Relaxed structures: I4/mmm In(001) on Fm-3m RbI(100)

5 cells of In(001) on 2 of RbI(100), with [2-10] along [001]; the film is strained by −1.1% and −1.1% in the plane and +2.6% along its normal. The learned potential PET-MAD placed the film on the substrate, for up to three pairs of terminations. DFT then relaxed up to 6 Å on each side of the interface, with the rest of the substrate held and the rest of the film rigid, and the same atoms of each slab alone.

The interface (I10In25Rb10), relaxed in r2SCAN+rVV10:
45
Lattice="5.1726 5.1726 0 -5.1726 5.1726 0 0 0 40.96" pbc="T T F"
Rb 0.001 0.005 6.632
I -2.587 2.59 6.608
I 2.586 2.59 6.608
Rb 0.001 5.177 6.632
Rb -2.576 2.596 10.271
Rb 2.597 2.596 10.271
I -0.005 5.175 10.278
I 5.168 5.175 10.278
Rb 0 0 13.935
I -2.586 2.586 13.935
I 2.586 2.586 13.935
Rb 0 5.173 13.935
Rb 2.589 7.747 17.545
I -5.162 5.168 17.585
I -0.001 5.164 17.588
Rb -2.579 7.758 17.584
I 2.588 2.598 21.203
Rb -5.146 5.165 21.231
Rb -0.021 5.164 21.239
I 2.587 7.728 21.158
In 2.238 7.747 24.528
In -1.962 5.628 24.795
In -0.836 8.688 24.79
In 0.107 1.567 24.861
In 1.273 4.663 24.869
In 2.228 2.522 27.251
In -0.88 3.602 27.276
In -3.989 4.567 27.268
In 3.286 5.659 27.283
In 0.17 6.664 27.277
In 0.656 2.981 30
In -2.448 4.015 30
In 4.794 5.05 30
In 1.69 6.084 30
In -1.413 7.119 30
In -1.416 1.938 32.381
In 2.723 4.007 32.381
In -0.381 5.042 32.381
In -3.485 6.076 32.381
In 0.654 8.145 32.381
In 0.654 2.975 34.776
In -2.45 4.01 34.776
In 4.792 5.044 34.776
In 1.688 6.079 34.776
In -1.415 7.113 34.776

The strained slab of I4/mmm In(001) alone (In25), relaxed in r2SCAN+rVV10:
25
Lattice="5.1726 5.1726 0 -5.1726 5.1726 0 0 0 23.04" pbc="T T F"
In 0.158 1.657 6.396
In 1.196 4.758 6.401
In -1.907 5.798 6.392
In 2.232 7.865 6.393
In -0.874 8.899 6.389
In 2.239 2.692 8.9
In -0.868 3.728 8.901
In -3.97 4.761 8.895
In 3.272 5.796 8.901
In 0.167 6.832 8.896
In 0.221 1.708 11.524
In 1.256 4.811 11.524
In -1.848 5.846 11.524
In 2.29 7.915 11.524
In -0.814 8.949 11.524
In 2.288 2.734 13.905
In -0.816 3.769 13.905
In -3.919 4.803 13.905
In 3.322 5.838 13.905
In 0.219 6.872 13.905
In 0.219 1.702 16.3
In 1.253 4.806 16.3
In -1.85 5.84 16.3
In 2.288 7.909 16.3
In -0.816 8.944 16.3
